Relaxed structures from a DFT study of Sb on Mo's site at the 1/2⟨111⟩ 71° mixed dislocation in Mo (Im-3m)

They can include metastable forms and reference structures, such as a clean host or a free molecule. Learned potentials proposed many of the starting structures, and made any amorphous part.

The defect in the dipole's cell (Mo608Sb), relaxed in PBEsol with the first 426 atoms held:
609
Lattice="37.2058 0 -0.4518 1.2365 31.0146 0.4354 0 0 8.1315" pbc="T T T"
Mo 36.503 13.11 -0.17
Mo 32.739 15.192 -0.154
Mo 25.064 1.937 -0.149
Mo 32.927 1.933 -0.083
Mo 28.993 4.07 -0.117
Mo 36.82 4.25 -0.085
Mo 21.181 4.267 -0.144
Mo 25.13 6.333 -0.12
Mo 32.86 6.316 -0.112
Mo 17.371 6.608 -0.111
Mo 28.992 8.49 -0.117
Mo 36.648 8.634 -0.127
Mo 21.357 8.67 -0.1
Mo 32.789 10.741 -0.128
Mo 25.204 10.775 -0.101
Mo 28.992 12.929 -0.115
Mo 21.506 13.174 -0.055
Mo 25.257 15.262 -0.067
Mo 13.905 9.036 0.001
Mo 17.725 11.089 -0.047
Mo 21.602 17.72 0.013
Mo 25.364 19.785 -0.009
Mo 10.41 11.468 0.111
Mo 25.914 24.302 0.098
Mo 22.092 26.64 0.133
Mo 6.924 9.01 0.228
Mo 2.95 15.581 0.2
Mo 26.207 28.594 0.22
Mo 22.271 30.952 0.219
Mo 3.434 6.584 0.337
Mo 3.089 11.046 0.273
Mo 30.236 26.26 0.323
Mo 30.23 30.675 0.32
Mo 3.693 2.279 0.429
Mo 7.634 4.643 0.438
Mo 34.261 28.602 0.422
Mo 38.205 30.953 0.424
Mo 34.562 24.32 0.545
Mo 11.747 2.535 0.604
Mo 19.779 2.158 0.719
Mo 15.888 4.507 0.737
Mo 11.963 6.821 0.708
Mo 35.222 15.301 0.719
Mo 35.098 19.82 0.652
Mo 31.366 21.813 0.748
Mo 27.685 1.873 0.775
Mo 35.569 2.031 0.842
Mo 31.592 4.093 0.797
Mo 23.794 4.17 0.767
Mo 27.705 6.286 0.785
Mo 35.445 6.386 0.794
Mo 19.969 6.503 0.786
Mo 31.546 8.502 0.784
Mo 23.896 8.584 0.795
Mo 16.336 8.886 0.841
Mo 27.727 10.72 0.792
Mo 35.31 10.815 0.764
Mo 20.198 10.967 0.831
Mo 31.505 12.939 0.774
Mo 23.987 13.062 0.827
Mo 27.742 15.172 0.808
Mo 31.481 17.376 0.753
Mo 27.792 19.628 0.838
Mo 20.321 15.509 0.894
Mo 24.059 17.587 0.887
Mo 24.305 22.133 0.948
Mo 9.275 9.206 1.041
Mo 12.848 11.391 0.952
Mo 1.182 26.657 0.961
Mo 5.542 11.198 1.137
Mo 1.664 17.777 1.082
Mo 28.678 24.198 1.081
Mo 24.753 26.512 1.052
Mo 20.862 28.861 1.069
Mo 24.936 30.825 1.146
Mo 6.079 6.699 1.244
Mo 1.978 8.735 1.219
Mo 1.771 13.242 1.159
Mo 28.894 28.484 1.185
Mo 2.253 4.361 1.279
Mo 32.871 30.719 1.268
Mo 2.436 0.066 1.365
Mo 6.379 2.417 1.367
Mo 33.007 26.376 1.351
Mo 36.948 28.74 1.36
Mo 10.405 4.759 1.465
Mo 37.551 19.973 1.516
Mo 37.207 24.435 1.452
Mo 18.37 0.067 1.57
Mo 22.428 2.039 1.639
Mo 14.434 2.425 1.569
Mo 37.691 15.438 1.589
Mo 33.953 17.482 1.607
Mo 33.717 22.009 1.561
Mo 30.302 1.872 1.702
Mo 26.396 4.1 1.68
Mo 34.199 4.157 1.712
Mo 18.549 4.379 1.656
Mo 30.28 6.28 1.691
Mo 22.553 6.41 1.687
Mo 14.726 6.717 1.691
Mo 26.442 8.519 1.693
Mo 34.1 8.553 1.686
Mo 18.83 8.77 1.719
Mo 30.258 10.707 1.687
Mo 22.694 10.862 1.719
Mo 26.483 12.975 1.71
Mo 34.012 13.005 1.66
Mo 30.241 15.144 1.683
Mo 30.231 19.551 1.678
Mo 15.277 11.234 1.798
Mo 19.039 13.299 1.776
Mo 22.786 15.382 1.77
Mo 26.517 17.452 1.752
Mo 22.916 19.93 1.836
Mo 26.736 21.983 1.788
Mo 11.562 9.219 1.891
Mo 23.269 24.411 1.9
Mo 7.973 11.368 1.982
Mo 4.231 13.387 2.03
Mo 27.464 26.366 2.005
Mo 23.527 28.731 1.992
Mo 0.83 6.478 2.149
Mo 4.482 8.855 2.097
Mo 0.609 10.919 2.105
Mo 27.591 30.718 2.084
Mo 1.02 2.149 2.216
Mo 4.919 4.491 2.198
Mo 8.834 6.815 2.218
Mo 31.571 28.487 2.169
Mo 35.532 30.827 2.206
Mo 9.07 2.532 2.331
Mo 31.807 24.203 2.282
Mo 35.722 26.528 2.302
Mo 36.159 22.164 2.403
Mo 17.114 2.289 2.507
Mo 13.177 4.653 2.495
Mo 36.503 13.11 2.54
Mo 36.41 17.632 2.47
Mo 32.668 19.651 2.517
Mo 25.064 1.937 2.562
Mo 32.927 1.933 2.628
Mo 28.993 4.07 2.593
Mo 36.82 4.25 2.625
Mo 21.181 4.267 2.567
Mo 25.13 6.333 2.59
Mo 32.86 6.316 2.599
Mo 17.371 6.608 2.6
Mo 28.992 8.49 2.594
Mo 36.648 8.634 2.584
Mo 21.357 8.67 2.61
Mo 32.789 10.741 2.583
Mo 25.204 10.775 2.61
Mo 28.992 12.929 2.596
Mo 32.739 15.192 2.556
Mo 25.257 15.262 2.644
Mo 28.991 17.365 2.607
Mo 29.079 21.8 2.609
Mo 13.905 9.036 2.712
Mo 17.725 11.089 2.663
Mo 21.506 13.174 2.656
Mo 21.602 17.72 2.723
Mo 25.364 19.785 2.702
Mo 2.414 28.87 2.735
Mo 10.41 11.467 2.822
Mo 25.915 24.302 2.808
Mo 22.092 26.64 2.843
Mo 6.924 9.01 2.939
Mo 2.95 15.581 2.911
Mo 26.207 28.594 2.931
Mo 22.271 30.952 2.93
Mo 3.434 6.584 3.047
Mo 3.089 11.046 2.983
Mo 30.236 26.26 3.034
Mo 30.23 30.675 3.031
Mo 3.693 2.279 3.139
Mo 7.634 4.643 3.148
Mo 34.261 28.602 3.132
Mo 38.205 30.953 3.135
Mo 11.747 2.535 3.315
Mo 34.562 24.32 3.256
Mo 19.779 2.158 3.43
Mo 15.888 4.507 3.448
Mo 11.963 6.821 3.419
Mo 35.222 15.301 3.429
Mo 35.098 19.82 3.363
Mo 27.685 1.873 3.485
Mo 31.592 4.093 3.508
Mo 23.794 4.17 3.477
Mo 27.705 6.286 3.495
Mo 35.445 6.386 3.505
Mo 19.969 6.503 3.497
Mo 31.546 8.502 3.495
Mo 23.896 8.584 3.505
Mo 27.727 10.72 3.502
Mo 35.31 10.815 3.475
Mo 20.198 10.967 3.542
Mo 31.505 12.939 3.485
Mo 23.987 13.062 3.537
Mo 27.742 15.172 3.518
Mo 31.481 17.376 3.464
Mo 27.792 19.628 3.548
Mo 31.366 21.813 3.458
Mo 35.569 2.031 3.553
Mo 16.336 8.886 3.552
Mo 20.321 15.509 3.605
Mo 24.059 17.587 3.598
Mo 12.848 11.391 3.662
Mo 24.305 22.133 3.658
Mo 1.182 26.657 3.671
Mo 9.274 9.205 3.752
Mo 5.542 11.198 3.848
Mo 1.664 17.777 3.792
Mo 28.677 24.197 3.791
Mo 24.753 26.512 3.762
Mo 20.862 28.861 3.78
Mo 1.978 8.735 3.929
Mo 1.771 13.242 3.869
Mo 28.894 28.484 3.895
Mo 24.936 30.825 3.857
Mo 2.253 4.361 3.99
Mo 6.079 6.699 3.954
Mo 32.871 30.719 3.978
Mo 2.436 0.066 4.075
Mo 6.379 2.417 4.078
Mo 33.007 26.376 4.062
Mo 36.948 28.74 4.071
Mo 10.405 4.759 4.176
Mo 37.551 19.973 4.227
Mo 37.207 24.435 4.163
Mo 18.37 0.067 4.28
Mo 22.428 2.039 4.349
Mo 14.434 2.425 4.279
Mo 37.691 15.438 4.299
Mo 33.953 17.482 4.318
Mo 33.717 22.009 4.271
Mo 30.302 1.872 4.413
Mo 26.396 4.1 4.39
Mo 34.199 4.157 4.423
Mo 18.549 4.379 4.367
Mo 30.28 6.28 4.402
Mo 22.553 6.41 4.398
Mo 14.726 6.717 4.402
Mo 26.442 8.519 4.404
Mo 34.1 8.553 4.396
Mo 18.83 8.77 4.429
Mo 30.258 10.707 4.397
Mo 22.694 10.862 4.429
Mo 26.483 12.975 4.42
Mo 34.012 13.005 4.37
Mo 30.241 15.144 4.393
Mo 30.231 19.551 4.388
Mo 15.277 11.234 4.509
Mo 19.039 13.299 4.487
Mo 22.786 15.382 4.48
Mo 26.517 17.452 4.462
Mo 22.916 19.93 4.547
Mo 26.736 21.983 4.498
Mo 11.562 9.219 4.602
Mo 23.269 24.411 4.61
Mo 7.973 11.368 4.693
Mo 4.231 13.387 4.741
Mo 27.464 26.366 4.715
Mo 23.527 28.731 4.703
Mo 4.482 8.855 4.808
Mo 0.609 10.919 4.816
Mo 27.591 30.718 4.794
Mo 1.02 2.149 4.926
Mo 4.919 4.491 4.909
Mo 0.83 6.478 4.86
Mo 8.834 6.815 4.928
Mo 31.571 28.487 4.879
Mo 35.532 30.827 4.917
Mo 9.07 2.532 5.041
Mo 31.806 24.204 4.992
Mo 35.722 26.528 5.012
Mo 36.159 22.164 5.113
Mo 17.114 2.289 5.218
Mo 13.177 4.653 5.205
Mo 36.41 17.632 5.18
Mo 32.668 19.651 5.228
Mo 25.064 1.937 5.272
Mo 32.927 1.933 5.338
Mo 28.993 4.07 5.304
Mo 36.82 4.25 5.336
Mo 21.181 4.267 5.277
Mo 25.13 6.333 5.301
Mo 32.86 6.316 5.309
Mo 17.371 6.608 5.31
Mo 28.992 8.49 5.304
Mo 36.648 8.634 5.294
Mo 21.357 8.67 5.321
Mo 32.788 10.741 5.293
Mo 25.204 10.775 5.32
Mo 28.992 12.929 5.307
Mo 36.503 13.11 5.251
Mo 32.739 15.192 5.267
Mo 28.991 17.365 5.318
Mo 29.079 21.8 5.319
Mo 13.905 9.036 5.422
Mo 17.725 11.089 5.374
Mo 21.506 13.174 5.366
Mo 25.257 15.262 5.354
Mo 21.602 17.721 5.434
Mo 25.364 19.785 5.412
Mo 2.414 28.87 5.445
Mo 10.41 11.467 5.532
Mo 25.914 24.302 5.519
Mo 6.924 9.01 5.649
Mo 2.95 15.581 5.621
Mo 22.092 26.64 5.554
Mo 26.207 28.594 5.641
Mo 22.271 30.952 5.64
Mo 3.089 11.046 5.694
Mo 30.235 26.26 5.744
Mo 30.23 30.675 5.741
Mo 3.693 2.279 5.85
Mo 3.434 6.584 5.758
Mo 34.261 28.602 5.843
Mo 38.205 30.953 5.845
Mo 7.634 4.642 5.859
Mo 11.747 2.535 6.025
Mo 34.561 24.32 5.966
Mo 19.779 2.158 6.14
Mo 11.963 6.821 6.129
Mo 35.222 15.301 6.14
Mo 35.098 19.82 6.073
Mo 27.685 1.873 6.196
Mo 31.592 4.093 6.218
Mo 23.794 4.17 6.188
Mo 15.888 4.507 6.158
Mo 27.705 6.286 6.206
Mo 35.445 6.386 6.215
Mo 19.969 6.503 6.207
Mo 31.546 8.502 6.205
Mo 23.896 8.584 6.216
Mo 27.727 10.72 6.213
Mo 35.31 10.815 6.185
Mo 31.505 12.939 6.195
Mo 23.987 13.062 6.248
Mo 27.742 15.172 6.229
Mo 31.481 17.376 6.174
Mo 31.366 21.813 6.169
Mo 35.569 2.031 6.263
Mo 16.336 8.886 6.262
Mo 20.198 10.967 6.252
Mo 20.321 15.509 6.315
Mo 24.059 17.587 6.308
Mo 27.792 19.628 6.259
Mo 12.848 11.39 6.373
Mo 24.305 22.133 6.369
Mo 1.182 26.657 6.382
Mo 9.274 9.206 6.463
Mo 1.664 17.777 6.503
Mo 28.677 24.197 6.502
Mo 24.753 26.512 6.473
Mo 20.862 28.861 6.49
Mo 1.978 8.735 6.64
Mo 5.542 11.198 6.558
Mo 1.771 13.242 6.58
Mo 28.894 28.484 6.606
Mo 24.936 30.826 6.567
Mo 2.253 4.361 6.7
Mo 6.079 6.699 6.665
Mo 32.871 30.719 6.689
Mo 2.436 0.066 6.786
Mo 6.379 2.417 6.789
Mo 33.007 26.376 6.772
Mo 36.948 28.74 6.781
Mo 10.405 4.758 6.887
Mo 37.551 19.973 6.937
Mo 37.207 24.435 6.873
Mo 18.37 0.067 6.991
Mo 14.434 2.425 6.99
Mo 37.691 15.438 7.009
Mo 33.953 17.482 7.028
Mo 33.717 22.009 6.981
Mo 30.302 1.872 7.124
Mo 22.428 2.039 7.06
Mo 26.396 4.1 7.101
Mo 34.199 4.157 7.134
Mo 18.549 4.379 7.078
Mo 30.28 6.28 7.113
Mo 22.553 6.41 7.109
Mo 14.726 6.717 7.113
Mo 26.442 8.519 7.115
Mo 34.1 8.553 7.107
Mo 18.83 8.77 7.14
Mo 30.258 10.707 7.108
Mo 22.694 10.862 7.14
Mo 26.483 12.975 7.131
Mo 34.012 13.005 7.081
Mo 30.241 15.144 7.104
Mo 30.231 19.551 7.098
Mo 15.277 11.234 7.22
Mo 19.039 13.299 7.198
Mo 22.786 15.382 7.191
Mo 26.517 17.452 7.172
Mo 26.736 21.983 7.208
Mo 11.562 9.219 7.313
Mo 22.916 19.93 7.257
Mo 23.269 24.411 7.32
Mo 7.973 11.368 7.404
Mo 27.464 26.366 7.425
Mo 23.527 28.731 7.413
Mo 4.482 8.855 7.519
Mo 0.609 10.919 7.527
Mo 4.231 13.387 7.452
Mo 27.591 30.718 7.504
Mo 1.02 2.149 7.637
Mo 4.919 4.491 7.62
Mo 0.83 6.478 7.571
Mo 8.834 6.815 7.639
Mo 31.571 28.487 7.589
Mo 35.532 30.827 7.627
Mo 31.807 24.204 7.702
Mo 35.722 26.528 7.722
Mo 9.07 2.532 7.752
Mo 36.159 22.164 7.823
Mo 17.114 2.289 7.929
Mo 13.177 4.653 7.916
Mo 36.41 17.632 7.89
Mo 32.668 19.651 7.938
Mo 28.991 17.365 8.028
Mo 29.078 21.8 8.029
Mo 2.414 28.87 8.156
Mo 14.125 13.565 0.038
Mo 17.856 15.635 0.019
Mo 10.399 15.87 0.106
Mo 21.811 22.249 0.07
Mo 6.688 13.536 0.182
Mo 7.769 0.302 0.521
Mo 15.708 0.197 0.643
Mo 16.583 13.429 0.902
Mo 5.071 28.988 0.946
Mo 9.159 13.641 1.036
Mo 12.9 15.842 0.979
Mo 16.657 17.953 0.961
Mo 9.131 18.07 1.012
Mo 20.445 20.052 0.958
Mo 5.328 20.203 1.023
Mo 12.942 20.244 0.973
Mo 1.453 22.284 1.022
Mo 16.757 22.433 0.991
Mo 9.033 22.513 0.979
Mo 20.674 24.515 1.003
Mo 5.193 24.633 0.993
Mo 12.969 24.786 0.977
Mo 9.044 26.934 0.988
Mo 16.849 26.852 1.02
Mo 12.957 29.148 1.012
Mo 5.418 15.716 1.07
Mo 10.411 0.346 1.468
Mo 19.137 17.843 1.843
Mo 11.65 13.651 1.892
Mo 7.902 15.825 1.944
Mo 15.385 15.756 1.854
Mo 11.65 18.072 1.903
Mo 15.452 20.234 1.889
Mo 7.838 20.268 1.916
Mo 19.285 22.349 1.889
Mo 3.993 22.384 1.914
Sb 11.649 22.531 1.904
Mo 7.766 24.71 1.899
Mo 15.526 24.693 1.908
Mo 3.819 26.769 1.873
Mo 19.462 26.753 1.932
Mo 11.649 26.965 1.904
Mo 7.714 29.087 1.872
Mo 15.578 29.082 1.935
Mo 4.137 17.907 1.959
Mo 5.107 0.195 2.293
Mo 13.051 0.302 2.415
Mo 14.124 13.565 2.748
Mo 17.856 15.635 2.729
Mo 10.398 15.87 2.817
Mo 6.627 18.011 2.84
Mo 14.164 18.032 2.791
Mo 2.824 20.1 2.846
Mo 17.952 20.156 2.781
Mo 10.356 20.257 2.837
Mo 21.815 22.249 2.78
Mo 6.53 22.464 2.815
Mo 14.263 22.494 2.829
Mo 2.603 24.541 2.801
Mo 18.092 24.61 2.812
Mo 10.327 24.791 2.831
Mo 6.44 26.864 2.787
Mo 14.25 26.927 2.821
Mo 10.338 29.15 2.797
Mo 6.687 13.533 2.892
Mo 18.214 28.981 2.86
Mo 7.769 0.302 3.232
Mo 15.706 0.194 3.353
Mo 16.582 13.431 3.612
Mo 9.159 13.64 3.746
Mo 12.9 15.841 3.692
Mo 16.657 17.953 3.673
Mo 9.132 18.071 3.727
Mo 20.446 20.051 3.668
Mo 5.328 20.203 3.735
Mo 12.916 20.294 3.709
Mo 1.457 22.283 3.732
Mo 16.757 22.435 3.707
Mo 9.094 22.516 3.715
Mo 20.675 24.516 3.713
Mo 5.193 24.633 3.705
Mo 12.936 24.733 3.713
Mo 9.045 26.935 3.704
Mo 16.85 26.852 3.732
Mo 5.07 28.989 3.656
Mo 12.957 29.149 3.724
Mo 5.418 15.716 3.78
Mo 10.41 0.345 4.179
Mo 11.649 13.652 4.604
Mo 15.386 15.754 4.566
Mo 19.136 17.844 4.555
Mo 11.651 18.078 4.617
Mo 15.445 20.236 4.603
Mo 7.843 20.272 4.63
Mo 19.293 22.349 4.602
Mo 3.991 22.385 4.625
Mo 7.771 24.706 4.613
Mo 15.521 24.691 4.623
Mo 3.82 26.769 4.585
Mo 19.462 26.752 4.643
Mo 11.649 26.958 4.618
Mo 7.71 29.093 4.585
Mo 15.578 29.083 4.647
Mo 7.899 15.819 4.656
Mo 4.138 17.907 4.67
Mo 11.649 22.528 4.671
Mo 5.109 0.192 5.003
Mo 13.051 0.305 5.125
Mo 17.858 15.634 5.438
Mo 14.124 13.562 5.457
Mo 10.397 15.872 5.525
Mo 6.63 18.012 5.548
Mo 14.156 18.047 5.494
Mo 17.951 20.159 5.489
Mo 10.376 20.297 5.528
Mo 21.811 22.248 5.49
Mo 6.547 22.465 5.518
Mo 14.215 22.498 5.521
Mo 2.601 24.542 5.51
Mo 18.09 24.608 5.52
Mo 10.352 24.752 5.524
Mo 6.442 26.865 5.495
Mo 14.242 26.914 5.523
Mo 10.338 29.147 5.505
Mo 6.688 13.536 5.603
Mo 2.823 20.098 5.554
Mo 18.217 28.982 5.568
Mo 7.769 0.304 5.944
Mo 15.705 0.193 6.064
Mo 16.582 13.431 6.323
Mo 12.901 15.845 6.404
Mo 16.654 17.955 6.384
Mo 9.139 18.083 6.441
Mo 20.447 20.049 6.38
Mo 5.329 20.206 6.447
Mo 12.921 20.284 6.412
Mo 1.457 22.283 6.443
Mo 16.74 22.434 6.42
Mo 9.08 22.515 6.419
Mo 20.677 24.517 6.425
Mo 5.195 24.631 6.416
Mo 12.944 24.745 6.416
Mo 9.052 26.922 6.417
Mo 16.847 26.852 6.444
Mo 5.068 28.989 6.369
Mo 12.958 29.146 6.435
Mo 9.16 13.638 6.458
Mo 5.416 15.715 6.493
Mo 10.412 0.345 6.889
Mo 11.65 13.652 7.312
Mo 15.387 15.75 7.274
Mo 19.136 17.843 7.263
Mo 11.648 18.079 7.32
Mo 15.447 20.238 7.306
Mo 7.845 20.27 7.334
Mo 19.287 22.349 7.31
Mo 3.986 22.384 7.333
Mo 11.65 22.529 7.269
Mo 7.771 24.708 7.316
Mo 15.522 24.689 7.326
Mo 3.819 26.769 7.294
Mo 11.647 26.959 7.322
Mo 7.714 29.088 7.292
Mo 7.901 15.824 7.364
Mo 4.137 17.908 7.379
Mo 19.461 26.753 7.352
Mo 15.582 29.089 7.354
Mo 5.109 0.192 7.714
Mo 13.051 0.304 7.836
Mo 14.163 18.036 8.209
Mo 17.952 20.156 8.2
Mo 10.383 20.309 8.233
Mo 6.531 22.466 8.231
Mo 14.2 22.498 8.225
Mo 2.602 24.541 8.223
Mo 18.092 24.61 8.232
Mo 10.36 24.74 8.227
Mo 6.439 26.865 8.207
Mo 14.25 26.928 8.236
Mo 10.338 29.151 8.217
Mo 6.627 18.011 8.26
Mo 2.823 20.099 8.267
Mo 18.215 28.982 8.281

The defect in the perfect supercell (Mo215Sb), relaxed in PBEsol with the first 36 atoms held:
216
Lattice="20.444 0 -0.9035 11.4997 19.9182 0 0 0 8.1315" pbc="T T T"
Mo 7.667 8.853 0
Mo 11.5 11.066 0
Mo 23 13.279 0
Mo 19.166 15.492 0
Mo 10.222 8.853 0.904
Mo 6.389 11.066 0.904
Mo 17.889 13.279 0.904
Mo 21.722 15.492 0.904
Mo 8.944 6.639 1.807
Mo 8.944 11.066 1.807
Mo 20.444 13.279 1.807
Mo 20.444 17.705 1.807
Mo 7.667 8.853 2.711
Mo 11.5 11.066 2.711
Mo 23 13.279 2.711
Mo 19.166 15.492 2.711
Mo 10.222 8.853 3.614
Mo 6.389 11.066 3.614
Mo 17.889 13.279 3.614
Mo 21.722 15.492 3.614
Mo 8.944 6.639 4.518
Mo 8.944 11.066 4.518
Mo 20.444 13.279 4.518
Mo 20.444 17.705 4.518
Mo 7.667 8.853 5.421
Mo 11.5 11.066 5.421
Mo 23 13.279 5.421
Mo 19.166 15.492 5.421
Mo 10.222 8.853 6.325
Mo 6.389 11.066 6.325
Mo 17.889 13.279 6.325
Mo 21.722 15.492 6.325
Mo 8.944 6.639 7.228
Mo 8.944 11.066 7.228
Mo 20.444 13.279 7.228
Mo 20.444 17.705 7.228
Mo 7.667 0 0
Mo 3.844 2.214 -0.003
Mo 11.502 2.213 0
Sb 19.166 2.213 0
Mo 7.667 4.426 0.001
Mo 15.319 4.435 0.002
Mo 3.836 6.644 -0.001
Mo 11.498 6.641 0
Mo 19.167 6.654 0.001
Mo 15.334 8.854 0.002
Mo 23 8.854 -0.002
Mo 19.167 11.067 0
Mo 7.665 13.278 0.001
Mo 15.335 13.275 0
Mo 11.5 15.489 0.001
Mo 26.833 15.491 0.003
Mo 15.335 17.702 -0.001
Mo 22.998 17.705 0
Mo 26.819 19.91 0.003
Mo 10.221 0 0.903
Mo 6.387 2.214 0.905
Mo 14.044 2.213 0.908
Mo 2.57 4.436 0.902
Mo 10.221 4.426 0.904
Mo 17.855 4.481 0.93
Mo 6.39 6.64 0.904
Mo 14.054 6.643 0.905
Mo 21.726 6.649 0.904
Mo 17.888 8.855 0.904
Mo 14.053 11.07 0.904
Mo 21.723 11.068 0.903
Mo 10.222 13.278 0.904
Mo 25.553 13.277 0.904
Mo 14.055 15.491 0.903
Mo 10.222 17.692 0.904
Mo 17.89 17.704 0.904
Mo 25.553 17.701 0.905
Mo 14.069 19.91 0.903
Mo 29.357 19.866 0.931
Mo 5.114 0 1.808
Mo 12.775 -0.001 1.809
Mo 1.339 2.215 1.831
Mo 8.948 2.213 1.807
Mo 16.608 2.213 1.81
Mo 5.113 4.428 1.808
Mo 12.774 4.428 1.809
Mo 20.445 4.428 1.808
Mo 16.607 6.649 1.811
Mo 5.113 8.854 1.807
Mo 12.775 8.855 1.807
Mo 20.445 8.857 1.807
Mo 16.611 11.066 1.808
Mo 24.278 11.068 1.807
Mo 12.778 13.278 1.809
Mo 8.943 15.489 1.809
Mo 16.611 15.491 1.807
Mo 24.275 15.491 1.807
Mo 12.783 17.696 1.809
Mo 28.105 17.697 1.812
Mo -0.001 -0.001 2.712
Mo 7.669 0 2.711
Mo 3.841 2.214 2.714
Mo 11.497 2.213 2.711
Mo 7.669 4.426 2.711
Mo 15.323 4.431 2.716
Mo 3.836 6.643 2.71
Mo 11.499 6.641 2.712
Mo 19.168 6.65 2.713
Mo 15.329 8.859 2.714
Mo 23 8.854 2.71
Mo 19.168 11.066 2.711
Mo 7.665 13.278 2.711
Mo 15.333 13.279 2.711
Mo 11.5 15.49 2.712
Mo 26.829 15.485 2.714
Mo 15.336 17.702 2.71
Mo 22.999 17.703 2.712
Mo 26.823 19.913 2.716
Mo 19.163 2.211 2.765
Mo 6.397 2.213 3.617
Mo 14.062 2.213 3.611
Mo 2.563 4.434 3.616
Mo 10.219 4.428 3.613
Mo 17.882 4.439 3.622
Mo 6.39 6.64 3.615
Mo 14.056 6.642 3.613
Mo 21.721 6.637 3.607
Mo 17.887 8.853 3.613
Mo 14.057 11.066 3.615
Mo 21.723 11.07 3.612
Mo 10.22 13.279 3.616
Mo 25.556 13.28 3.614
Mo 14.056 15.49 3.614
Mo 29.385 15.492 3.613
Mo 10.222 17.695 3.619
Mo 17.89 17.705 3.615
Mo 25.555 17.703 3.614
Mo 14.063 19.913 3.616
Mo 21.719 19.916 3.613
Mo 29.381 19.906 3.624
Mo 5.112 0.002 4.516
Mo 12.776 0.001 4.52
Mo 1.293 2.213 4.523
Mo 8.944 2.213 4.518
Mo 16.596 2.214 4.514
Mo 5.113 4.425 4.516
Mo 12.776 4.425 4.52
Mo 20.452 4.439 4.509
Mo 16.615 6.634 4.523
Mo 5.114 8.855 4.516
Mo 12.774 8.855 4.52
Mo 20.448 8.853 4.519
Mo 16.612 11.069 4.519
Mo 24.277 11.065 4.518
Mo 12.777 13.276 4.517
Mo 16.614 15.49 4.516
Mo 24.275 15.49 4.52
Mo 12.774 17.711 4.513
Mo 28.112 17.708 4.526
Mo 3.826 2.214 5.425
Mo 11.492 2.214 5.419
Mo 19.17 2.216 5.367
Mo 7.669 4.428 5.423
Mo 15.325 4.432 5.42
Mo 3.833 6.642 5.422
Mo 11.498 6.64 5.421
Mo 19.167 6.651 5.417
Mo 15.332 8.855 5.422
Mo 23.003 8.86 5.418
Mo 19.168 11.066 5.42
Mo 7.666 13.275 5.423
Mo 15.332 13.279 5.42
Mo 11.501 15.492 5.423
Mo 26.832 15.492 5.423
Mo 15.332 17.703 5.423
Mo 22.998 17.705 5.421
Mo 11.507 19.905 5.414
Mo 19.169 19.916 5.422
Mo 26.826 19.911 5.42
Mo 10.219 0.001 6.325
Mo 17.887 0 6.325
Mo 6.391 2.213 6.325
Mo 14.047 2.212 6.322
Mo 2.565 4.432 6.32
Mo 10.219 4.426 6.325
Mo 17.889 4.428 6.324
Mo 6.389 6.641 6.324
Mo 14.052 6.643 6.326
Mo 21.728 6.648 6.321
Mo 17.889 8.854 6.324
Mo 14.056 11.065 6.325
Mo 21.723 11.068 6.325
Mo 10.221 13.279 6.325
Mo 25.554 13.277 6.325
Mo 14.06 15.486 6.322
Mo 10.221 17.695 6.323
Mo 17.889 17.704 6.324
Mo 25.552 17.702 6.326
Mo 14.065 19.914 6.32
Mo 5.115 -0.001 7.227
Mo 12.776 -0.001 7.228
Mo 1.28 2.214 7.226
Mo 8.94 2.213 7.229
Mo 16.55 2.212 7.205
Mo 5.114 4.428 7.227
Mo 12.775 4.427 7.228
Mo 20.476 4.479 7.202
Mo 16.606 6.649 7.227
Mo 5.113 8.854 7.229
Mo 12.777 8.854 7.229
Mo 20.446 8.856 7.227
Mo 16.611 11.068 7.227
Mo 24.279 11.069 7.228
Mo 12.778 13.279 7.228
Mo 8.944 15.488 7.229
Mo 16.613 15.489 7.229
Mo 24.276 15.491 7.228
Mo 12.782 17.696 7.225
Mo 28.106 17.696 7.229
Mo 11.533 19.865 8.107
